Relaxed point defects in NaNdO2 (R-3m)

Each is one defect in a periodic cell, named by the atoms that it adds and removes. Nearby atoms may have rearranged, and its site needn't be the most stable one. Unless it was free, the lattice is the bulk crystal's, which may come from another functional.

Nd in place of one O atom (Na16Nd17O31, charge +1), loosely relaxed in r2SCAN:
64
Lattice="7.1464 -4.126 -5.5567 0 8.2519 -5.5567 7.1464 4.126 5.5567" pbc="T T T"
O 7.15 2.106 -9.666
O 5.404 5.169 -9.555
O 8.897 5.169 -9.555
Nd 7.15 6.228 -8.238
Na 7.151 0.969 -5.788
Na 7.15 -4.087 -5.573
Na 4.841 5.497 -5.637
Na 9.465 5.491 -5.639
Nd 7.15 3.714 -5.148
O 3.603 0.019 -4.063
O 10.696 0.019 -4.063
O 1.8 3.111 -4.055
O 12.5 3.111 -4.055
O 5.193 3.277 -4.085
O 9.107 3.279 -4.084
O 7.149 -0.188 -3.992
O 3.558 6.227 -3.989
O 10.742 6.226 -3.99
O 5.369 9.27 -4.026
O 8.933 9.27 -4.025
O 7.149 6.003 -3.929
Nd 5.407 1.091 -2.88
Nd 8.892 1.092 -2.879
Nd 1.809 7.221 -2.875
Nd 12.489 7.221 -2.875
Nd 5.374 7.227 -2.794
Nd 8.927 7.226 -2.795
Nd 3.534 4.15 -2.712
Nd 10.767 4.15 -2.711
Nd 7.152 4.161 -2.305
O 5.293 -0.955 -1.59
O 9.008 -0.957 -1.591
O 3.587 2.059 -1.58
O 10.713 2.057 -1.58
O 1.737 5.167 -1.606
O 12.564 5.166 -1.605
O 3.59 8.284 -1.605
O 7.151 8.261 -1.573
O 10.711 8.285 -1.604
O 7.151 1.975 -1.421
O 5.293 5.197 -1.447
O 9.008 5.198 -1.446
Na 3.607 0.091 -0.1
Na 10.692 0.089 -0.1
Na 5.411 9.313 -0.085
Na 8.893 9.313 -0.082
Na 7.149 0.088 -0.033
Na 1.828 2.883 -0.025
Na 12.473 2.884 -0.025
Na 5.29 3.021 0.04
Na 9.014 3.019 0.041
Na 3.633 6.283 -0.015
Na 7.15 6.284 0.03
Na 10.666 6.283 -0.015
O 7.15 4.134 1.516
Nd 7.15 8.26 2.586
Nd 3.575 2.093 2.695
Nd 7.15 2.083 2.747
Nd 10.727 2.093 2.697
Nd 5.354 5.162 2.715
Nd 8.946 5.162 2.715
O 5.351 3.11 3.946
O 8.949 3.111 3.947
O 7.15 6.239 3.929

Nd in place of one O atom (Na16Nd17O31, charge +3), loosely relaxed in r2SCAN:
64
Lattice="7.1464 -4.126 -5.5567 0 8.2519 -5.5567 7.1464 4.126 5.5567" pbc="T T T"
O 7.15 2.097 -9.613
O 5.394 5.142 -9.611
O 8.908 5.142 -9.612
Na 7.149 1.266 -5.733
Na 4.673 5.557 -5.733
Na 9.625 5.557 -5.732
Nd 7.151 4.126 -4.959
O 3.622 0.006 -4.06
O 10.679 0.006 -4.059
O 1.818 3.132 -4.06
O 12.483 3.132 -4.06
O 5.346 9.244 -4.059
O 8.954 9.244 -4.059
O 7.151 -0.02 -3.98
O 3.562 6.203 -3.978
O 10.739 6.203 -3.978
O 5.462 3.154 -3.911
O 8.837 3.153 -3.91
O 7.15 6.074 -3.908
Nd 7.151 -2.019 -2.875
Nd 1.827 7.199 -2.88
Nd 12.475 7.199 -2.881
Nd 5.35 1.005 -2.765
Nd 8.951 1.005 -2.764
Nd 3.547 4.129 -2.763
Nd 10.754 4.129 -2.763
Nd 5.347 7.247 -2.764
Nd 8.954 7.247 -2.764
Nd 7.15 4.127 -1.883
O 5.339 -1.039 -1.611
O 8.962 -1.039 -1.609
O 3.555 2.051 -1.596
O 10.747 2.052 -1.595
O 1.77 5.143 -1.612
O 12.531 5.143 -1.611
O 3.581 8.28 -1.61
O 7.151 8.281 -1.595
O 10.72 8.28 -1.61
O 7.15 1.936 -1.425
O 5.252 5.223 -1.424
O 9.047 5.221 -1.424
Na 3.478 0.084 -0.085
Na 10.825 0.089 -0.085
Na 1.813 2.961 -0.085
Na 12.493 2.965 -0.079
Na 5.488 9.328 -0.086
Na 8.814 9.332 -0.083
Na 7.151 0.029 -0.039
Na 3.596 6.179 -0.04
Na 10.702 6.179 -0.04
Na 5.112 2.95 0.063
Na 9.19 2.951 0.06
Na 7.149 6.482 0.061
O 7.149 4.127 1.354
Nd 3.583 2.067 2.657
Nd 7.15 2.08 2.658
Nd 10.717 2.067 2.657
Nd 5.377 5.152 2.658
Nd 8.924 5.151 2.657
Nd 7.15 8.245 2.657
O 5.363 3.096 3.888
O 8.938 3.096 3.888
O 7.151 6.191 3.889
Na 7.148 4.127 5.483

Nd in place of one O atom (Na16Nd17O31, charge +5), loosely relaxed in r2SCAN:
64
Lattice="7.1464 -4.126 -5.5567 0 8.2519 -5.5567 7.1464 4.126 5.5567" pbc="T T T"
O 7.152 2.108 -9.627
O 5.402 5.138 -9.63
O 8.902 5.137 -9.628
Na 7.151 1.156 -5.727
Na 4.566 5.616 -5.728
Na 9.725 5.614 -5.726
Nd 7.147 4.131 -5.092
O 3.651 0.012 -4.039
O 7.149 -0.029 -3.974
O 10.651 0.011 -4.037
O 1.837 3.155 -4.038
O 12.465 3.153 -4.037
O 3.549 6.206 -3.971
O 10.752 6.206 -3.973
O 5.337 9.216 -4.036
O 8.965 9.214 -4.037
O 5.584 3.225 -3.886
O 8.711 3.226 -3.887
O 7.15 5.927 -3.877
Nd 7.151 -1.959 -3.003
Nd 1.88 7.171 -2.997
Nd 12.422 7.171 -3.002
Nd 5.348 1.012 -2.714
Nd 8.951 1.013 -2.717
Nd 3.551 4.125 -2.715
Nd 10.749 4.126 -2.718
Nd 5.354 7.242 -2.716
Nd 8.948 7.244 -2.715
Nd 7.15 4.127 -1.916
O 5.409 -1.102 -1.612
O 8.893 -1.099 -1.612
O 3.569 2.059 -1.584
O 10.732 2.061 -1.586
O 1.752 5.231 -1.612
O 12.549 5.232 -1.613
O 10.807 8.249 -1.613
O 3.498 8.251 -1.61
O 7.15 8.262 -1.585
O 7.15 1.927 -1.412
O 5.244 5.226 -1.41
O 9.056 5.225 -1.411
Na 3.483 0.132 -0.086
Na 10.822 0.133 -0.09
Na 1.855 2.944 -0.088
Na 12.451 2.952 -0.092
Na 5.519 9.299 -0.088
Na 8.77 9.311 -0.089
Na 7.152 0.017 -0.038
Na 3.587 6.183 -0.038
Na 10.713 6.184 -0.039
Na 5.153 2.973 0.088
Na 9.149 2.975 0.085
Na 7.148 6.434 0.086
O 7.15 4.127 1.374
Nd 3.588 2.071 2.648
Nd 10.715 2.071 2.644
Nd 7.151 8.242 2.646
Nd 7.151 2.08 2.657
Nd 5.377 5.151 2.657
Nd 8.925 5.151 2.655
O 5.347 3.085 3.89
O 8.957 3.086 3.889
O 7.153 6.212 3.889
Na 7.15 4.127 5.429

Nd in place of one O atom (Na16Nd17O31, charge -1), loosely relaxed in r2SCAN:
64
Lattice="7.1464 -4.126 -5.5567 0 8.2519 -5.5567 7.1464 4.126 5.5567" pbc="T T T"
Na 7.149 4.126 -11.028
O 7.151 2.047 -9.62
O 5.347 5.166 -9.623
O 8.953 5.168 -9.623
Nd 5.407 3.122 -8.206
Nd 8.892 3.124 -8.204
Nd 7.15 6.138 -8.209
Nd 7.154 4.131 -6.317
Na 7.159 1.349 -5.594
Na 3.588 2.085 -5.551
Na 4.739 5.509 -5.591
Na 9.564 5.515 -5.594
Na 7.143 8.238 -5.553
Na 10.715 2.079 -5.548
O 5.38 3.11 -4.069
O 8.916 3.107 -4.069
O 7.151 6.166 -4.072
O 3.569 0.004 -4.034
O 10.729 0.004 -4.032
O 1.791 3.089 -4.032
O 12.509 3.089 -4.031
O 5.37 9.289 -4.035
O 8.932 9.289 -4.034
O 7.151 -0.1 -3.943
O 3.486 6.241 -3.942
O 10.815 6.238 -3.942
Nd 5.354 1.004 -2.779
Nd 8.946 1.004 -2.773
Nd 3.548 4.133 -2.77
Nd 7.148 4.126 -2.823
Nd 10.753 4.133 -2.769
Nd 5.345 7.242 -2.779
Nd 8.958 7.243 -2.777
O 3.573 2.061 -1.59
O 7.148 2.068 -1.59
O 10.727 2.063 -1.588
O 5.368 5.159 -1.588
O 8.931 5.157 -1.59
O 7.151 8.256 -1.592
O 5.224 -0.92 -1.495
O 9.078 -0.923 -1.493
O 1.812 4.988 -1.492
O 12.488 4.987 -1.494
O 3.744 8.321 -1.492
O 10.561 8.32 -1.493
Na 3.464 0.058 -0.01
Na 10.838 0.058 -0.009
Na 1.783 2.966 -0.006
Na 12.521 2.971 -0.005
Na 5.367 3.096 -0.031
Na 8.932 3.098 -0.03
Na 7.148 6.184 -0.032
Na 5.471 9.354 -0.009
Na 8.831 9.357 -0.004
O 7.15 4.127 1.512
Nd 3.55 2.049 2.705
Nd 10.751 2.049 2.706
Nd 7.15 8.285 2.705
Nd 7.151 2.072 2.755
Nd 5.371 5.154 2.756
Nd 8.929 5.155 2.755
O 5.369 3.098 3.954
O 8.933 3.098 3.954
O 7.151 6.185 3.955

Nd in place of one O atom (Na16Nd17O31, charge -3), loosely relaxed in r2SCAN:
64
Lattice="7.1464 -4.126 -5.5567 0 8.2519 -5.5567 7.1464 4.126 5.5567" pbc="T T T"
Na 7.152 4.139 -11.006
O 5.311 5.216 -9.618
O 8.989 5.216 -9.616
Nd 7.148 6.036 -8.265
Nd 3.651 6.171 -8.265
Nd 10.649 6.173 -8.263
Nd 5.405 3.015 -8.202
Nd 8.892 3.015 -8.198
Nd 7.151 3.208 -6.058
Na 7.152 0.239 -5.859
Na 1.746 5.332 -5.606
Na 12.555 5.333 -5.606
Na 5.119 5.526 -5.565
Na 9.179 5.521 -5.563
Na 7.155 8.217 -5.562
Na 3.528 8.267 -5.493
Na 10.771 8.266 -5.494
O 1.793 3.091 -4.095
O 5.38 3.139 -4.107
O 12.508 3.094 -4.094
O 8.922 3.15 -4.106
O 3.625 6.305 -4.071
O 10.671 6.303 -4.073
O 3.553 0.024 -4.01
O 10.749 0.025 -4.01
O 5.347 9.364 -3.995
O 8.952 9.362 -3.996
O 7.149 6.379 -3.887
O 7.151 -0.044 -3.811
Nd 3.557 4.208 -2.903
Nd 7.149 4.223 -2.888
Nd 10.746 4.208 -2.898
Nd 1.794 1.087 -2.768
Nd 5.382 1.052 -2.803
Nd 8.92 1.054 -2.806
Nd 12.508 1.088 -2.767
Nd 5.334 7.313 -2.73
Nd 8.967 7.31 -2.73
O 3.61 2.118 -1.619
O 10.692 2.117 -1.618
O 7.151 2.171 -1.597
O 5.35 5.183 -1.598
O 8.948 5.181 -1.599
O 5.28 -0.859 -1.494
O 9.021 -0.855 -1.495
O 1.905 4.864 -1.465
O 12.399 4.863 -1.465
O 7.15 8.372 -1.539
O 3.757 8.343 -1.411
O 10.541 8.343 -1.411
Na 2.195 2.943 -0.007
Na 12.109 2.943 -0.006
Na 5.391 3.155 -0.048
Na 8.906 3.152 -0.049
Na 3.606 6.181 -0.017
Na 7.15 6.194 -0.024
Na 10.697 6.178 -0.018
O 7.152 10.365 1.316
O 7.15 4.202 1.525
Nd 7.151 8.381 2.557
Nd 7.15 2.126 2.755
O 5.376 3.17 3.98
O 8.925 3.168 3.98
O 7.151 6.288 3.968

Nd in place of one O atom (Na16Nd17O31, charge +2, atomic moments summing to 0.5 μB), loosely relaxed in r2SCAN:
64
Lattice="7.1464 -4.126 -5.5567 0 8.2519 -5.5567 7.1464 4.126 5.5567" pbc="T T T"
O 7.149 2.104 -9.628
O 5.409 5.16 -9.57
O 8.892 5.16 -9.57
Na 7.15 1.167 -5.78
Na 4.76 5.549 -5.709
Na 9.542 5.55 -5.709
Nd 7.15 3.946 -5.059
O 3.602 0 -4.06
O 10.699 -0.001 -4.061
O 1.809 3.124 -4.067
O 12.49 3.124 -4.067
O 5.358 9.241 -4.062
O 8.944 9.241 -4.062
O 7.15 -0.014 -3.962
O 5.335 3.14 -4.028
O 8.965 3.141 -4.028
O 3.546 6.218 -3.984
O 10.753 6.218 -3.982
O 7.15 5.957 -3.816
Nd 7.151 -2.02 -2.767
Nd 5.345 1.043 -2.802
Nd 8.956 1.043 -2.803
Nd 3.549 4.132 -2.769
Nd 10.751 4.132 -2.768
Nd 1.793 7.216 -2.828
Nd 5.361 7.23 -2.785
Nd 8.94 7.23 -2.783
Nd 12.507 7.216 -2.828
Nd 7.15 4.201 -1.998
O 5.278 -0.972 -1.61
O 9.024 -0.971 -1.611
O 3.556 2.06 -1.588
O 10.746 2.059 -1.588
O 1.773 5.102 -1.62
O 12.527 5.101 -1.62
O 3.596 8.281 -1.602
O 7.149 8.27 -1.592
O 10.705 8.282 -1.601
O 7.151 1.988 -1.484
O 5.248 5.222 -1.415
O 9.052 5.222 -1.413
Na 3.51 0.062 -0.084
Na 7.152 0.065 -0.057
Na 10.792 0.062 -0.087
Na 1.815 2.932 -0.069
Na 12.489 2.935 -0.067
Na 5.447 9.34 -0.082
Na 8.849 9.342 -0.083
Na 3.603 6.226 -0.021
Na 10.698 6.229 -0.016
Na 5.15 2.984 0.057
Na 9.155 2.983 0.055
Na 7.148 6.468 0.058
O 7.15 4.126 1.408
Nd 7.15 8.247 2.632
Nd 3.585 2.073 2.67
Nd 7.15 2.071 2.684
Nd 10.716 2.073 2.67
Nd 5.37 5.157 2.674
Nd 8.931 5.157 2.674
O 5.371 3.099 3.902
O 8.931 3.099 3.904
O 7.151 6.202 3.905
Na 7.15 4.133 5.515

Nd in place of one O atom (Na16Nd17O31, charge +4, atomic moments summing to 0.3 μB), loosely relaxed in r2SCAN:
64
Lattice="7.1464 -4.126 -5.5567 0 8.2519 -5.5567 7.1464 4.126 5.5567" pbc="T T T"
O 7.151 2.101 -9.625
O 5.396 5.141 -9.625
O 8.905 5.14 -9.625
Na 7.152 1.204 -5.721
Na 4.621 5.588 -5.72
Na 9.68 5.588 -5.72
Nd 7.151 4.127 -5.03
O 3.637 0.008 -4.05
O 7.15 -0.035 -3.975
O 10.664 0.008 -4.049
O 1.827 3.144 -4.05
O 12.474 3.145 -4.049
O 3.547 6.21 -3.974
O 10.754 6.21 -3.973
O 5.34 9.23 -4.05
O 8.961 9.229 -4.05
O 5.531 3.193 -3.883
O 8.77 3.193 -3.883
O 7.15 5.995 -3.879
Nd 7.151 -1.997 -2.937
Nd 1.847 7.189 -2.938
Nd 12.455 7.189 -2.939
Nd 5.352 1.006 -2.739
Nd 8.949 1.006 -2.739
Nd 3.548 4.13 -2.738
Nd 10.753 4.131 -2.737
Nd 5.346 7.245 -2.739
Nd 8.955 7.246 -2.738
Nd 7.15 4.128 -1.883
O 5.373 -1.072 -1.606
O 8.928 -1.072 -1.605
O 3.563 2.056 -1.595
O 10.737 2.056 -1.596
O 1.758 5.188 -1.607
O 12.543 5.188 -1.606
O 3.536 8.267 -1.605
O 7.15 8.27 -1.596
O 10.766 8.267 -1.605
O 7.15 1.93 -1.417
O 5.247 5.226 -1.416
O 9.054 5.226 -1.416
Na 3.475 0.101 -0.092
Na 10.826 0.104 -0.092
Na 1.825 2.953 -0.092
Na 12.472 2.954 -0.092
Na 5.503 9.323 -0.093
Na 8.797 9.322 -0.093
Na 7.152 0.023 -0.035
Na 3.593 6.183 -0.036
Na 10.707 6.182 -0.036
Na 5.117 2.954 0.068
Na 9.182 2.954 0.067
Na 7.149 6.475 0.067
O 7.15 4.127 1.355
Nd 8.925 5.152 2.649
Nd 7.15 8.245 2.65
Nd 3.585 2.069 2.65
Nd 7.15 2.079 2.651
Nd 10.717 2.068 2.651
Nd 5.376 5.152 2.65
O 5.355 3.091 3.884
O 8.946 3.091 3.884
O 7.151 6.201 3.884
Na 7.15 4.128 5.446

Nd in place of one O atom (Na16Nd17O31, charge -2, atomic moments summing to 1.7 μB), loosely relaxed in r2SCAN:
64
Lattice="7.1464 -4.126 -5.5567 0 8.2519 -5.5567 7.1464 4.126 5.5567" pbc="T T T"
Nd 8.832 3.106 -8.351
Nd 5.333 3.077 -8.287
Nd 7.107 6.092 -8.346
Na 11.132 6.442 -5.936
Na 8.801 -1.058 -5.597
Na 10.62 1.958 -5.569
Nd 8.676 5.014 -5.566
Na 3.491 8.155 -5.601
Na 7.007 8.221 -5.566
Na 14.251 8.228 -5.555
Na 7.085 1.933 -5.5
Na 5.216 5.167 -5.502
O 7.087 0.003 -4.059
O 10.679 -0.012 -4.088
O 8.934 2.895 -4.08
O 3.553 6.132 -4.052
O 6.983 6.298 -4.072
O 5.331 9.252 -4.085
O 3.498 -0.053 -3.987
O 5.2 3.002 -3.951
O 1.705 3.052 -3.983
O 12.477 3.054 -4.013
O 14.199 6.042 -4.032
O 8.884 9.278 -4.008
O 12.331 9.269 -4.031
O 10.738 6.193 -3.934
Nd 7.091 4.092 -2.905
Nd 5.311 0.976 -2.769
Nd 8.859 0.965 -2.785
Nd 12.444 1.006 -2.831
Nd 3.501 4.109 -2.765
Nd 10.615 4.102 -2.819
Nd 8.864 7.139 -2.817
Nd 5.267 7.188 -2.78
Nd 7.095 10.271 -2.827
Nd 14.229 4.101 -2.697
Nd 10.67 10.27 -2.697
O 3.504 2.02 -1.552
O 10.679 2.051 -1.582
O 7.118 8.218 -1.574
O 5.265 -1.045 -1.536
O 9.1 -1.029 -1.463
O 7.094 1.991 -1.549
O 1.728 5.082 -1.54
O 5.273 5.145 -1.547
O 8.854 5.112 -1.496
O 12.421 5.094 -1.524
O 10.626 8.209 -1.524
O 3.649 8.39 -1.471
Na 5.393 3.109 -0.093
Na 12.433 3.098 0.029
Na 8.808 3.174 -0.038
Na 7.153 6.044 -0.037
Na 10.678 6.162 -0.006
Na 8.898 9.215 0.031
Na 10.488 0.555 0.055
Na 5.72 8.823 0.058
O 1.774 1.013 1.313
O 7.111 4.101 1.503
Nd 3.442 1.986 2.477
Nd 8.88 5.126 2.786
O 5.402 3.118 3.875
O 8.847 3.059 3.999
O 7.073 6.129 4.002

Nd in place of one Na atom (Na15Nd17O32, charge +2), loosely relaxed in r2SCAN:
64
Lattice="7.1464 -4.126 -5.5567 0 8.2519 -5.5567 7.1464 4.126 5.5567" pbc="T T T"
O 7.15 2.196 -9.602
O 5.479 5.095 -9.61
O 8.829 5.096 -9.607
Nd 7.146 0.006 -8.336
Nd 5.328 3.082 -8.194
Nd 8.97 3.08 -8.191
Nd 7.149 6.228 -8.195
O 7.15 4.129 -7.058
Na 8.952 -0.982 -5.554
Na 3.579 2.066 -5.562
Na 1.827 5.128 -5.552
Na 10.679 8.241 -5.553
Na 7.149 2.052 -5.509
Na 5.354 5.166 -5.51
Na 8.941 5.166 -5.511
O 3.583 -0.039 -4.018
O 7.152 -0.029 -3.962
O 10.713 -0.038 -4.016
O 1.759 3.129 -4.017
O 5.352 3.092 -3.998
O 8.946 3.093 -3.997
O 12.541 3.126 -4.021
O 3.546 6.205 -3.964
O 7.15 6.204 -3.995
O 10.749 6.213 -3.965
O 5.323 9.301 -4.021
O 8.975 9.302 -4.017
Nd 3.572 -2.058 -2.772
Nd 5.367 1.041 -2.784
Nd 8.932 1.043 -2.778
Nd 3.586 4.131 -2.778
Nd 7.147 4.127 -2.782
Nd 10.718 4.134 -2.784
Nd 5.361 7.217 -2.785
Nd 8.936 7.22 -2.779
O 3.547 2.048 -1.601
O 7.148 2.056 -1.564
O 10.754 2.054 -1.604
O 5.355 5.168 -1.564
O 8.944 5.166 -1.567
O 7.146 8.286 -1.603
O 5.327 -1.041 -1.546
O 8.975 -1.042 -1.545
O 1.758 5.133 -1.543
O 12.54 5.137 -1.544
O 3.584 8.295 -1.543
O 10.715 8.298 -1.539
Na 5.351 3.09 -0.052
Na 8.945 3.091 -0.052
Na 7.148 6.209 -0.055
Na 3.619 0.024 -0.005
Na 7.149 0.002 -0.006
Na 12.471 3.124 -0.006
Na 3.576 6.194 -0.004
Na 5.357 9.238 -0.006
O 7.15 4.128 1.491
Nd 7.148 2.029 2.629
Nd 5.333 5.18 2.628
Nd 8.966 5.182 2.625
Nd 3.576 2.063 2.779
O 5.471 3.161 4.037
O 8.835 3.159 4.033
O 7.15 6.067 4.037
Nd 7.148 4.129 5.55

Nd in place of one Na atom (Na15Nd17O32, charge +1, atomic moments summing to 0.6 μB), loosely relaxed in r2SCAN:
64
Lattice="7.1464 -4.126 -5.5567 0 8.2519 -5.5567 7.1464 4.126 5.5567" pbc="T T T"
O 7.215 2.135 -9.594
O 8.836 5.108 -9.592
O 5.461 5.183 -9.597
Nd 5.345 3.085 -8.297
Nd 8.964 3.066 -8.208
Nd 7.137 6.234 -8.2
O 7.135 4.121 -7.079
Na 5.341 -0.999 -5.556
Na 3.577 2.067 -5.561
Na 1.814 5.131 -5.56
Na 8.943 -0.976 -5.545
Na 7.116 2.064 -5.541
Na 5.334 5.134 -5.535
Na 8.945 5.162 -5.511
Na 3.632 8.245 -5.549
O 3.582 -0.009 -4.014
O 7.152 -0.014 -3.965
O 10.704 -0.033 -4.018
O 1.781 3.11 -4.015
O 5.359 3.098 -4
O 8.942 3.099 -4.005
O 12.53 3.131 -4.043
O 3.563 6.203 -3.965
O 7.152 6.197 -4.004
O 10.731 6.201 -3.994
O 5.321 9.287 -4.018
O 8.977 9.287 -4.042
Nd 3.579 -2.06 -2.782
Nd 5.359 1.037 -2.793
Nd 8.927 1.052 -2.784
Nd 0.003 4.131 -2.782
Nd 3.573 4.124 -2.788
Nd 7.151 4.131 -2.782
Nd 10.724 4.137 -2.774
Nd 5.373 7.206 -2.779
Nd 8.94 7.218 -2.769
O 3.565 2.058 -1.571
O 7.147 2.063 -1.56
O 10.738 2.057 -1.599
O 5.358 5.158 -1.558
O 8.939 5.161 -1.56
O 7.147 8.277 -1.599
O 5.322 -1.029 -1.52
O 8.979 -1.029 -1.544
O 1.767 5.128 -1.518
O 12.518 5.148 -1.547
O 3.595 8.291 -1.546
O 10.715 8.268 -1.548
Na 5.35 3.093 -0.051
Nd 0.004 0.003 -0.007
Na 7.149 0.003 -0.006
Na 10.667 0.017 -0.015
Na 8.967 3.125 -0.028
Na 3.576 6.194 -0.005
Na 7.181 6.2 -0.023
Na 5.355 9.234 -0.018
O 7.164 4.14 1.511
Nd 7.161 2.03 2.637
Nd 5.336 5.191 2.643
Nd 8.951 5.172 2.734
Nd 3.576 2.067 2.776
O 8.842 3.073 4.033
O 5.462 3.151 4.028
O 7.083 6.127 4.03
